Relaxed structures: amorphous B0.8Sr0.2O1.4 on 4H-SiC

The learned potential PET-MAD made the insulator by melting and quenching. DFT then relaxed each cell, the stacks only partly.

A cell of the glass alone (40 B, 70 O and 10 Sr atoms), relaxed in r2SCAN:
120
Lattice="11.2473 0.0049 -0.1262 0.0049 12.2351 -0.4672 -0.1262 -0.4672 12.31" pbc="T T T"
Sr 5.653 2.985 -0.159
B 9.272 9.5 -0.058
B 3.898 6.085 0.002
B 4.504 11.694 0.206
O 4.174 4.973 0.442
O 1.432 3.553 0.563
O 3.864 10.527 0.668
O 1.916 0.372 0.829
O 4.254 0.69 1.19
O 6.888 4.789 1.19
B 2.888 1.083 1.349
O 9.23 9.74 1.319
O 5.999 7.061 1.623
O 10.345 7.702 1.571
B 2.134 3.411 1.734
O 2.408 9.084 1.676
O 0.227 5.601 1.91
B 3.238 10.179 1.866
B 6.243 5.757 1.954
B 10.379 6.388 1.989
O 6.315 9.383 1.952
O 2.799 2.284 2.085
B 9.492 8.641 2.099
B 1.525 5.675 2.297
O 2.217 6.852 2.333
O 6.243 2.747 2.416
B 6.912 4.07 2.497
O 9.23 5.85 2.467
B 6.348 8.172 2.45
O 2.216 4.51 2.57
B 1.873 8.152 2.569
O 3.277 10.842 3.003
O 8.166 3.882 3.15
O 6.037 5.125 3.157
B 9.203 4.727 3.264
O 8.992 8.556 3.351
Sr 7.712 11.082 3.392
B 6.597 2.141 3.578
O 1.074 8.564 3.573
O 7.645 1.275 3.846
O 6.776 7.875 3.758
B 4.053 11.372 4.039
O 5.312 11.722 3.997
O 10.223 4.467 4.156
B 7.973 8.278 4.242
O 11.154 6.671 4.313
B 0.288 7.98 4.558
O 10.072 10.891 4.579
Sr 4.154 4.272 4.772
O 6.264 2.579 4.868
B 10.81 5.473 4.958
B 11.086 10.279 5.101
B 7.562 1.964 5.162
O 3.301 11.509 5.224
O 2.756 6.125 5.339
O 3.799 8.417 5.409
O 11.057 8.81 5.391
B 1.953 11.771 5.423
O 2.025 3.138 5.56
O 8.333 5.938 5.637
O 8.181 8.604 5.557
O 1.093 10.757 5.606
O 7.29 10.811 5.739
B 7.105 5.802 5.852
B 3.342 7.147 5.859
O 1.574 0.859 5.963
B 2.431 1.986 6.058
O 8.41 2.049 6.103
Sr 10.769 2.606 6.061
O 11.015 5.225 6.236
O 5.9 5.704 6.208
B 8.028 9.849 6.216
O 3.689 1.779 6.658
B 4.103 8.561 6.755
Sr 5.405 -0.234 7.025
Sr 9.816 7.375 7.177
O 3.686 7.328 7.271
B 4.383 2.732 7.431
O 4.1 4.017 7.441
O 4.662 9.597 7.392
O 8.687 9.813 7.454
Sr 1.847 5.066 7.618
O 5.471 2.126 8.073
O 0.898 2.718 8.205
O 0.625 7.048 8.539
B 8.713 10.752 8.476
Sr 5.311 5.821 8.739
O 8.033 -0.293 8.826
B 4.851 9.681 8.825
O 5.342 10.956 9.062
B 6.227 2.637 9.152
B 1.366 2.229 9.326
O 2.442 1.283 9.389
O 7.396 1.901 9.373
B 0.857 7.933 9.467
O 0.183 9.154 9.628
O 9.433 10.499 9.583
B 7.426 0.578 9.696
O 9.279 8.074 9.652
O 4.603 8.706 9.66
O 3.032 5.769 9.761
O 5.838 3.635 9.927
O 7.082 7.091 9.985
B 10.064 9.271 9.987
B 5.447 11.766 10.248
B 8.13 7.781 10.362
B 3.283 1.288 10.46
B 2.753 6.766 10.537
O 1.848 7.796 10.497
O 4.442 0.632 10.621
O 0.889 2.663 10.58
O 6.744 0.169 10.82
O 2.996 2.148 11.53
O 10.199 9.4 11.51
O 5.207 10.976 11.479
B 1.696 2.627 11.659
O 8.086 8.377 11.689
O 3.507 6.804 11.849
Sr 5.616 8.421 11.836
Sr 1.32 10.005 11.754

A cell of the glass alone (40 B, 70 O and 10 Sr atoms), relaxed in r2SCAN:
120
Lattice="11.7362 -0.0262 0.2061 -0.0262 11.8438 -0.0158 0.2061 -0.0158 11.6707" pbc="T T T"
O 11.434 9.171 0.198
B 10.235 9.599 0.2
Sr 1.33 7.505 0.291
O 4.843 10.148 0.321
B 8.442 10.139 0.339
O 7.716 1.799 0.493
O 9.601 10.87 0.543
O 7.156 10.455 0.652
O 0.506 3.479 0.897
B 6.338 5.983 0.865
O 9.321 5.246 1.129
O 5.139 6.692 1.226
O 10.559 1.72 1.556
O 7.396 6.535 1.574
B 7.536 1.259 1.661
B 0.082 2.335 1.731
B 8.708 6.311 1.797
O 1.156 1.329 1.856
B 4.159 6.215 2.014
B 0.403 4.176 2.07
O 6.263 0.927 2.224
O 0.635 5.511 2.241
O 3.077 7.057 2.276
O 4.618 2.652 2.394
O 8.543 0.761 2.497
B 9.891 0.964 2.481
O 4.076 4.933 2.478
B 5 3.935 2.703
O 9.417 7.057 2.673
B 1.527 0.598 2.834
B 5.298 1.576 2.941
O 11.736 3.189 3.195
O 6.243 4.154 3.177
O 9.274 9.524 3.166
Sr 6.971 10.542 3.385
O 10.618 0.447 3.514
B 0.462 6.125 3.489
B 2.514 7.49 3.452
O 1.152 7.378 3.613
B 8.952 8.048 3.58
O 1.922 11.722 3.735
O 7.557 8.075 3.935
O 4.915 1.129 4.177
B 6.756 7.004 4.235
O 5.38 7.18 4.277
B 9.992 9.504 4.33
B 6.922 4.461 4.383
O 3.224 8.102 4.425
B 4.635 8.337 4.399
O 7.311 5.816 4.527
O 5.046 9.581 4.544
O 8.159 3.584 4.651
O 11.553 5.638 4.726
B 10.716 -0.007 4.79
O 9.873 8.215 4.792
O 10.624 10.485 5.034
O 7.028 0.339 5.085
B 5.817 0.763 5.251
Sr 10.521 3.559 5.434
O 6.236 3.842 5.636
Sr 3.3 10.897 5.646
O 10.971 0.893 5.762
B 7.478 3.254 5.803
Sr 11.771 7.637 6.263
O 5.096 0.857 6.453
O 1.415 9.605 6.573
O 8.04 2.647 6.878
O 0.966 0.05 7.089
B 11.462 0.963 7.132
O 0.166 2.359 7.08
B 0.588 10.465 7.11
O 1.76 4.088 7.228
B 1.438 2.754 7.306
O 11.282 5.061 7.434
Sr 4.526 3.492 7.473
O 2.434 1.862 7.575
B 5.606 0.649 7.783
O 1.545 6.395 7.782
B 0.802 4.979 7.874
O 8.992 5.084 7.858
B 10.16 5.809 7.883
B 2.816 6.34 7.929
O 11.106 10.15 7.888
O 6.003 11.204 8.032
B 2.022 0.573 8.085
O 10.546 0.615 8.148
O 4.043 6.215 8.056
O 10.307 7.092 8.149
B 7.805 3.002 8.217
O 3.083 11.442 8.236
O 6.948 4.167 8.413
B 7.71 5.358 8.405
B 10.291 11.148 8.5
O 5.555 1.681 8.601
O 7.29 6.518 8.854
Sr 8.669 8.549 9.066
O 8.284 2.402 9.268
O 0.709 4.624 9.265
B 6.22 10.627 9.26
O 6.352 9.301 9.432
O 9.403 10.849 9.421
O 1.6 0.527 9.489
B 2.687 11.552 9.59
O 3.954 3.674 9.97
Sr 5.27 7.188 10.143
B 11.56 4.778 10.427
O 6.306 11.437 10.416
B 3.434 4.676 10.518
Sr 9.841 1.318 10.657
Sr 6.285 2.761 10.694
O 3.301 11.102 10.691
O 10.468 3.999 10.862
O 3.044 5.78 10.98
O 3.419 8.722 10.978
B 3.885 9.939 11.181
O 11.422 5.866 11.325
O 6.499 5.125 11.538
B 6.21 10.661 11.542
O 9.15 8.9 11.578
B 10.361 5.05 11.801

A cell of the glass alone (40 B, 70 O and 10 Sr atoms), relaxed in r2SCAN:
120
Lattice="11.5052 -0.3008 -0.0341 -0.3008 11.6189 -0.2114 -0.0341 -0.2114 12.8466" pbc="T T T"
O 9.13 7.487 -0.137
B 4.055 5.097 0.04
Sr 9.047 0.059 0.126
O 0.187 0.642 0.6
O 7.394 9.937 0.726
O 11.184 4.747 0.754
O 10.675 9.738 0.812
B 0.007 11.162 1.123
B 8.972 7.282 1.202
O 4.345 5.041 1.336
B 10.87 5.592 1.748
Sr 5.359 11.3 1.717
O 3.292 2.94 1.946
O 9.737 6.365 1.877
B 7.621 9.308 1.858
O 7.857 1.26 1.976
O 8.245 8.06 2.034
O 3.151 0.641 2.118
O 2.111 4.956 2.083
O 4.366 9.144 2.14
O 0.869 10.968 2.182
B 3.444 4.358 2.257
B 3.86 1.871 2.555
B 1.993 0.388 2.769
B 7.724 2.09 2.933
O 0.172 6.072 2.873
B 1.439 5.512 3.066
O 7.233 9.925 3.054
B 4.067 8.501 3.173
O 4.908 1.718 3.335
O 1.576 1.262 3.741
O 3.899 4.522 3.659
O 7.615 2.871 3.904
Sr 10.324 7.508 4.225
O 3.761 7.906 4.24
B 7.867 10.023 4.277
O 1.873 5.615 4.361
B 3.126 5.033 4.671
O 8.974 9.404 4.663
O 2.564 10.64 4.697
B 0.733 0.987 4.765
B 1.243 10.276 4.962
O 4.893 10.75 5.033
O 7.272 10.96 5.137
O 0.333 11.353 5.104
O -0.037 2.019 5.215
Sr 5.517 3.36 5.196
O 0.769 9.058 5.163
B 3.645 10.408 5.502
B 6.044 11.201 5.612
O 3.482 5.007 5.954
Sr 2.418 7.407 6.196
B 11.031 1.923 6.454
O 10.602 3.191 6.709
O 10.306 7.278 6.669
O 3.388 9.902 6.745
Sr 10.196 9.815 6.8
O 6.259 0.38 6.97
O 6.489 4.433 7.215
B 10.877 6.175 7.208
O 0.662 6.098 7.342
O 11.056 0.92 7.4
O 5.058 8.195 7.465
O 1.9 1.609 7.686
O 9.904 5.194 7.717
O 4.636 3.025 7.832
B 10.46 3.946 7.835
B 4.023 9.226 7.847
O 7.772 10.801 7.819
B 0.835 0.874 7.934
Sr 2.284 4.046 7.951
B 7.054 0.084 8.052
B 5.692 3.816 8.106
B 5.82 8.937 8.331
O 0.481 11.255 8.37
Sr 7.699 5.997 8.593
O 2.948 8.655 8.633
O 7.088 8.711 8.744
O 4.989 10.014 8.666
Sr 3.932 1.018 9.009
O 10.934 3.475 9.039
B 7.918 9.926 8.985
O 9.307 9.512 9.111
O 6.727 0.729 9.239
O 6.061 4.112 9.488
B 1.088 10.804 9.562
B 3.11 7.958 9.786
O 0.586 9.54 9.905
O 4.232 7.222 10.076
B 10.281 3.776 10.216
O 8.961 4.066 10.192
O 3.244 5.107 10.195
O 7.566 10.623 10.224
O 2.48 2.859 10.28
B 9.543 8.868 10.283
B 7.152 0.143 10.42
O 9.207 7.534 10.367
O 2.27 -0.14 10.487
B 6.139 3.358 10.623
O 2.118 7.9 10.74
B 4.014 6.078 10.816
O 5.272 2.301 10.886
B 2.952 3.917 10.899
B 1.025 8.694 10.878
O 7.83 5.871 11.21
O 11.011 3.768 11.386
B 8.191 4.437 11.432
O 9.905 9.552 11.422
B 8.683 6.872 11.48
O 6.879 0.702 11.641
O 7.044 3.618 11.584
B 5.612 1.335 11.862
O 4.512 5.901 12.062
O 0.327 8.572 12.061
O 3.201 3.934 12.269
B 10.771 9.057 12.378
Sr 2.35 1.491 12.525
B 10.361 4.208 12.525
O 9.033 4.334 12.602
O 4.789 0.882 12.763

A cell of the glass alone (40 B, 70 O and 10 Sr atoms), relaxed in r2SCAN:
120
Lattice="12.2518 -0.1821 0.0547 -0.1821 11.2094 -0.0879 0.0547 -0.0879 12.0056" pbc="T T T"
O 10.128 4.76 0.083
B 1.333 7.227 0.22
O 9.133 7.877 0.254
O 0.062 7.72 0.611
Sr 6.345 8.79 0.805
O 2.85 0.748 0.914
Sr 0.051 4.085 0.89
O 4.917 5.449 0.891
O 1.925 6.236 0.87
B 2.042 1.88 0.982
B 9.393 8.074 1.589
B 2.605 10.858 1.572
O 3.725 10.079 1.689
B 5.903 5.613 1.789
O 6.855 6.54 1.919
B 11.818 7.761 1.915
O 1.267 2.19 1.99
O 6.345 0.215 2.207
O 5.314 2.517 2.244
O 10.497 7.57 2.198
O 1.42 10.419 2.193
O 8.538 8.828 2.344
O 10.765 2.707 2.57
O 4.846 8.235 2.639
B 3.805 9.026 2.584
B 5.916 1.441 2.755
B 1.443 9.183 2.823
B 4.89 3.653 2.921
O 0.326 8.428 2.889
O 5.666 4.766 3.006
Sr 3.349 6.218 2.962
O 2.628 8.686 3.282
O 3.59 3.733 3.424
B 10.867 3.704 3.421
O 12.077 4.495 3.381
O 10.038 10.422 3.396
Sr 11.984 0.824 3.534
B 9.2 9.449 3.486
B 6.27 11.086 3.516
O 6.158 1.214 4.104
B 0.92 4.741 4.176
Sr 6.732 7.388 4.24
O 6.42 10.028 4.233
O 9.899 4.148 4.287
B 2.798 3.054 4.362
O 1.538 5.867 4.464
O 1.494 3.469 4.584
O 8.79 8.817 4.689
O 3.376 2.049 5.034
O 4.594 6.823 5.253
B 10.199 4.866 5.43
O 10.87 1.637 5.612
B 9.625 1.663 5.847
O 9.092 5.665 5.817
B 9.178 9.334 5.891
O 0.53 9.72 5.851
O 1.587 0.8 6.039
O 11.356 4.803 6.075
B 3.753 7.233 6.106
B 2.945 1.303 6.187
O 8.424 1.625 6.176
O 10.449 9.236 6.296
O 3.888 0.2 6.421
Sr 6.309 0.435 6.427
Sr 0.507 6.994 6.457
B 11.626 9.834 6.581
O 8.203 9.887 6.705
B 1.08 10.857 6.71
B 8.896 6.406 6.932
O 2.86 7.634 6.883
Sr 0.329 2.969 6.985
O 7.591 6.926 7.035
O 2.929 2.2 7.42
B 3.402 10.61 7.431
O 1.64 5.03 7.522
O 11.964 10.803 7.493
O 2.066 10.405 7.67
O 9.895 6.757 7.771
B 2.806 5.075 8.016
B 8.352 10.28 7.998
B 6.872 6.796 8.209
O 4.43 10.198 8.21
O 5.842 7.584 8.53
O 7.632 -0.013 8.551
O 5.01 1.903 8.641
B 3.651 2.251 8.554
O 3.914 5.038 8.591
O 11.761 7.903 8.664
B 10.565 7.377 8.82
O 9.308 9.802 8.836
O 11.521 3.584 9.085
O 7.365 5.833 9.091
B 5.462 1.184 9.742
Sr 0.716 9.992 9.715
B 4.445 10.096 9.708
B 7.718 0.52 9.838
O 3.085 2.657 9.752
B 0.061 4.38 9.776
B 5.504 7.878 9.917
O 9.898 7.299 10.083
B 9.354 10.25 10.138
O 6.777 1.399 10.195
O 5.557 9.285 10.204
O 3.165 9.51 10.183
O 4.726 0.238 10.329
O 1.307 1.07 10.264
B 7.232 6.134 10.405
O 4.159 7.349 10.384
O 8.753 0.081 10.645
B 2.144 2.015 10.575
O 0.864 4.901 10.604
B 3.127 8.21 10.565
O 6.506 7.188 10.828
O 10.144 9.536 11.003
Sr 3.479 4.954 11.082
O 1.902 7.847 11.136
B 9.818 8.165 11.098
O 7.874 5.294 11.32
B 9.07 5.006 11.691
O 2.192 2.638 11.869

A periodic stack with two interfaces, and hydrogen caps where the channel is cut (40 B, 120 C, 24 H, 82 O, 120 Si and 10 Sr atoms), relaxed in r2SCAN:
396
Lattice="9.2284 5.328 0 -9.2284 5.328 0 0 0 49.3535" pbc="T T T"
Si -4.593 2.712 0.034
Si -1.506 2.69 0.012
Si -3.103 5.29 0.034
Si -0.053 5.297 0.013
Si -6.144 5.35 0.047
Si 3.06 5.375 -0.004
C 4.608 4.433 0.518
C 1.535 9.755 0.546
C -3.061 1.787 0.578
C 0.023 1.783 0.581
C 1.528 4.464 0.612
C -3.061 7.092 0.577
C -0.014 7.096 0.571
C 3.106 7.13 0.641
C 3.054 1.79 0.66
C -1.562 4.438 0.674
C 7.684 4.449 0.72
C -4.633 4.455 0.693
Si -3.07 1.776 2.501
Si 0.006 1.775 2.496
Si 3.068 1.78 2.527
Si -4.618 4.442 2.547
Si -1.543 4.44 2.538
Si 1.536 4.443 2.509
Si 4.613 4.436 2.48
Si 7.689 4.441 2.544
Si -3.071 7.101 2.498
Si -0.005 7.101 2.495
Si 3.083 7.111 2.522
Si 1.536 9.762 2.49
C -1.538 0.888 3.142
C 1.538 0.888 3.142
C -6.152 3.552 3.142
C -3.076 3.552 3.142
C 0 3.552 3.142
C 3.076 3.552 3.142
C 6.152 3.552 3.142
C -4.614 6.216 3.142
C -1.538 6.216 3.142
C 1.538 6.216 3.142
C 4.614 6.216 3.142
C 0 8.88 3.142
Si -1.538 0.888 5.036
Si 1.538 0.888 5.036
Si -6.152 3.552 5.036
Si -3.076 3.552 5.036
Si 0 3.552 5.036
Si 3.076 3.552 5.036
Si 6.152 3.552 5.036
Si -4.614 6.216 5.036
Si -1.538 6.216 5.036
Si 1.538 6.216 5.036
Si 4.614 6.216 5.036
Si 0 8.88 5.036
C -3.076 1.776 5.666
C 0 1.776 5.666
C 3.076 1.776 5.666
C -7.69 4.44 5.666
C -4.614 4.44 5.666
C -1.538 4.44 5.666
C 1.538 4.44 5.666
C 4.614 4.44 5.666
C 7.69 4.44 5.666
C -3.076 7.104 5.666
C 0 7.104 5.666
C 3.076 7.104 5.666
Si -3.076 1.776 7.554
Si 0 1.776 7.554
Si 3.076 1.776 7.554
Si -7.69 4.44 7.554
Si -4.614 4.44 7.554
Si -1.538 4.44 7.554
Si 1.538 4.44 7.554
Si 4.614 4.44 7.554
Si 7.69 4.44 7.554
Si -3.076 7.104 7.554
Si 0 7.104 7.554
Si 3.076 7.104 7.554
C 0 0 8.178
C -4.614 2.664 8.178
C -1.538 2.664 8.178
C 1.538 2.664 8.178
C 4.614 2.664 8.178
C -6.152 5.328 8.178
C -3.076 5.328 8.178
C 0 5.328 8.178
C 3.076 5.328 8.178
C 6.152 5.328 8.178
C -1.538 7.992 8.178
C 1.538 7.992 8.178
Si 0 0 10.071
Si -4.614 2.664 10.071
Si -1.538 2.664 10.071
Si 1.538 2.664 10.071
Si 4.614 2.664 10.071
Si -6.152 5.328 10.071
Si -3.076 5.328 10.071
Si 0 5.328 10.071
Si 3.076 5.328 10.071
Si 6.152 5.328 10.071
Si -1.538 7.992 10.071
Si 1.538 7.992 10.071
C -3.076 1.776 10.702
C 0 1.776 10.702
C 3.076 1.776 10.702
C -7.69 4.44 10.702
C -4.614 4.44 10.702
C -1.538 4.44 10.702
C 1.538 4.44 10.702
C 4.614 4.44 10.702
C 7.69 4.44 10.702
C -3.076 7.104 10.702
C 0 7.104 10.702
C 3.076 7.104 10.702
H -3.076 1.776 11.772
H 0 1.776 11.772
H 3.076 1.776 11.772
H -7.69 4.44 11.772
H -4.614 4.44 11.772
H -1.538 4.44 11.772
H 1.538 4.44 11.772
H 4.614 4.44 11.772
H 7.69 4.44 11.772
H -3.076 7.104 11.772
H 0 7.104 11.772
H 3.076 7.104 11.772
H -3.076 1.776 15.632
H 0 1.776 15.632
H 3.076 1.776 15.632
H -7.69 4.44 15.632
H -4.614 4.44 15.632
H -1.538 4.44 15.632
H 1.538 4.44 15.632
H 4.614 4.44 15.632
H 7.69 4.44 15.632
H -3.076 7.104 15.632
H 0 7.104 15.632
H 3.076 7.104 15.632
C -3.076 1.776 16.702
C 0 1.776 16.702
C 3.076 1.776 16.702
C -7.69 4.44 16.702
C -4.614 4.44 16.702
C -1.538 4.44 16.702
C 1.538 4.44 16.702
C 4.614 4.44 16.702
C 7.69 4.44 16.702
C -3.076 7.104 16.702
C 0 7.104 16.702
C 3.076 7.104 16.702
Si 0 0 17.333
Si -4.614 2.664 17.333
Si -1.538 2.664 17.333
Si 1.538 2.664 17.333
Si 4.614 2.664 17.333
Si -6.152 5.328 17.333
Si -3.076 5.328 17.333
Si 0 5.328 17.333
Si 3.076 5.328 17.333
Si 6.152 5.328 17.333
Si -1.538 7.992 17.333
Si 1.538 7.992 17.333
C 0 0 19.227
C -4.614 2.664 19.227
C -1.538 2.664 19.227
C 1.538 2.664 19.227
C 4.614 2.664 19.227
C -6.152 5.328 19.227
C -3.076 5.328 19.227
C 0 5.328 19.227
C 3.076 5.328 19.227
C 6.152 5.328 19.227
C -1.538 7.992 19.227
C 1.538 7.992 19.227
Si -3.076 1.776 19.85
Si 0 1.776 19.85
Si 3.076 1.776 19.85
Si -7.69 4.44 19.85
Si -4.614 4.44 19.85
Si -1.538 4.44 19.85
Si 1.538 4.44 19.85
Si 4.614 4.44 19.85
Si 7.69 4.44 19.85
Si -3.076 7.104 19.85
Si 0 7.104 19.85
Si 3.076 7.104 19.85
C -3.076 1.776 21.738
C 0 1.776 21.738
C 3.076 1.776 21.738
C -7.69 4.44 21.738
C -4.614 4.44 21.738
C -1.538 4.44 21.738
C 1.538 4.44 21.738
C 4.614 4.44 21.738
C 7.69 4.44 21.738
C -3.076 7.104 21.738
C 0 7.104 21.738
C 3.076 7.104 21.738
Si -1.538 0.888 22.369
Si 1.538 0.888 22.369
Si -6.152 3.552 22.369
Si -3.076 3.552 22.369
Si 0 3.552 22.369
Si 3.076 3.552 22.369
Si 6.152 3.552 22.369
Si -4.614 6.216 22.369
Si -1.538 6.216 22.369
Si 1.538 6.216 22.369
Si 4.614 6.216 22.369
Si 0 8.88 22.369
C -1.538 0.888 24.262
C 1.538 0.888 24.262
C -6.152 3.552 24.262
C -3.076 3.552 24.262
C 0 3.552 24.262
C 3.076 3.552 24.262
C 6.152 3.552 24.262
C -4.614 6.216 24.262
C -1.538 6.216 24.262
C 1.538 6.216 24.262
C 4.614 6.216 24.262
C 0 8.88 24.262
Si -0.006 1.781 24.884
Si -7.678 4.436 24.894
Si -4.614 4.432 24.87
Si -1.535 4.445 24.925
Si 1.536 4.433 24.897
Si 4.607 4.441 24.928
Si 7.693 4.442 24.868
Si -6.153 7.1 24.907
Si -3.079 7.107 24.926
Si -0.011 7.111 24.888
Si 3.073 7.1 24.864
Si 6.164 7.096 24.898
C -0.013 1.784 26.749
C -4.609 4.4 26.731
C 7.705 4.451 26.728
C 3.064 7.097 26.712
C -7.658 4.433 26.805
C 1.528 4.419 26.785
C -6.16 7.084 26.806
C -0.031 7.136 26.768
C 6.176 7.08 26.784
C 4.595 4.442 26.878
C -1.535 4.465 26.859
C -3.098 7.115 26.869
Si 0.026 0.018 27.305
Si 4.617 7.935 27.308
Si 1.511 2.63 27.397
Si -6.097 5.297 27.421
Si -3.125 5.301 27.407
Si 6.18 5.308 27.405
Si 0.029 5.374 27.402
Si 3.03 5.357 27.424
Si -1.55 8.048 27.426
Si 1.539 7.975 27.373
Si -1.532 2.659 27.507
Si 4.561 2.655 27.513
O -9.086 5.352 28.925
O 4.622 7.677 28.912
O 1.427 2.516 29.032
O 6.41 5.114 29.048
O -3.365 5.18 29.044
O 0.261 5.617 29.041
O 2.715 5.557 29.029
O 1.54 7.729 28.988
O 4.429 2.623 29.13
O -1.498 2.696 29.095
O -5.839 5.237 29.052
O -1.577 8.379 29.092
B 1.51 6.356 29.476
B 7.336 4.285 29.616
B -4.621 5.112 29.818
B -0.159 0.287 30.21
B 1.654 1.943 30.231
B 4.406 7.963 30.187
Sr -1.41 4.568 30.484
B -5.065 7.647 30.479
O -4.65 3.9 30.689
O 8.05 4.829 30.749
O -4.487 6.222 30.84
O 0.67 1.144 30.915
O 2.767 2.194 30.942
O 1.664 6.374 30.929
B 2.986 6.003 31.106
O 3.984 7.003 31.1
O 4.881 3.146 31.433
O 3.252 4.855 31.767
B 4.313 4.114 32.154
B -4.491 5.975 32.275
Sr 2.586 8.78 32.404
O -1.422 3.792 32.709
O -3.235 6.246 32.825
O -5.557 5.587 32.924
B -2.088 2.846 33.24
O 4.889 4.345 33.406
O -1.678 1.519 33.742
Sr 1.72 1.528 33.671
O -3.475 2.73 33.674
Sr -1.614 9.503 33.84
O 0.731 9.772 33.9
B -2.556 5.964 33.963
O -1.3 6.577 34.067
B 6.223 6.873 34.184
O 1.849 3.734 34.279
B 4.471 5.283 34.336
B 1.991 5.011 34.434
O 0.972 5.984 34.376
O 3.252 5.634 34.689
B -0.316 5.785 34.699
O 2.588 8.579 34.736
O 5.601 5.92 34.889
O -2.994 5.183 35.003
B 1.406 9.168 34.953
O -0.709 4.859 35.626
B -2.028 4.469 35.791
O -6.504 6.38 35.977
O 7.945 4.876 36.146
Sr -4.965 3.741 36.281
O 0.909 9.187 36.277
O -2.439 3.473 36.548
B -0.169 9.867 36.788
B -6.154 6.756 37.127
O 4.624 6.851 37.449
Sr -2.222 1.344 37.705
B 3.731 6.296 38.217
O -0.076 10.319 38.151
O -5.749 7.064 38.282
O 3.729 4.841 38.364
O -5.944 3.918 38.558
O 2.719 6.899 38.947
B 2.432 8.277 38.888
B 2.989 4.2 39.209
B 0.577 9.801 39.233
O 1.12 8.55 39.269
O -2.818 1.939 40.021
O 2.246 3.763 40.097
Sr -5.221 5.557 40.209
O -8.63 5.249 40.379
B -3.621 2.68 40.65
O -2.981 6.33 40.592
B -1.763 6.288 40.909
O -4.424 3.445 41.249
O -0.539 6.239 41.193
O 4.415 5.401 41.446
B 5.615 5.14 41.577
O 6.844 4.735 41.704
Sr 1.688 5.55 41.735
B 0.813 10.145 41.669
O -7.104 4.484 42.019
B 7.779 5.42 42.583
O -0.164 10.146 42.592
B -6.451 3.743 42.97
O 2.545 7.708 43.08
O -1.822 1.094 43.306
O -5.627 4.347 43.881
O 3.029 5.598 44.02
B 3.308 6.909 43.961
O 0.721 4.98 44.082
O -1.433 5.865 44.627
B -0.528 4.945 44.746
O 4.291 7.544 44.713
B -4.913 3.606 44.791
B 1.907 5.144 44.918
Sr -2.237 1.45 45.574
O 2.22 3.968 45.614
Sr -0.51 7.786 45.557
O -0.71 3.852 45.697
O -4.178 4.22 45.75
O 7.695 4.543 45.808
O 1.675 6.349 45.807
O 2.92 1.78 46.044
B 2.226 2.923 46.411
B -0.754 3.984 47.045
B -4.006 4.08 47.108
B 2.095 6.522 47.082
B 7.692 4.529 47.181
B -5.645 6.705 47.159
O -4.502 2.949 47.731
O -1.373 2.913 47.71
O 1.594 2.853 47.675
O -3.236 5.023 47.747
O -0.241 5.09 47.714
O 8.926 5.195 47.742
O 6.476 5.271 47.726
O 2.901 5.616 47.724
O -4.774 7.612 47.735
O 1.609 7.68 47.694
O -1.543 8.378 47.735
O -5.976 5.504 47.757
Si 1.555 2.699 49.316
Si 6.2 5.319 49.33
Si 9.182 5.312 49.333
Si -4.626 7.937 49.343
Si 1.552 7.956 49.338
Si -1.542 8.059 49.337
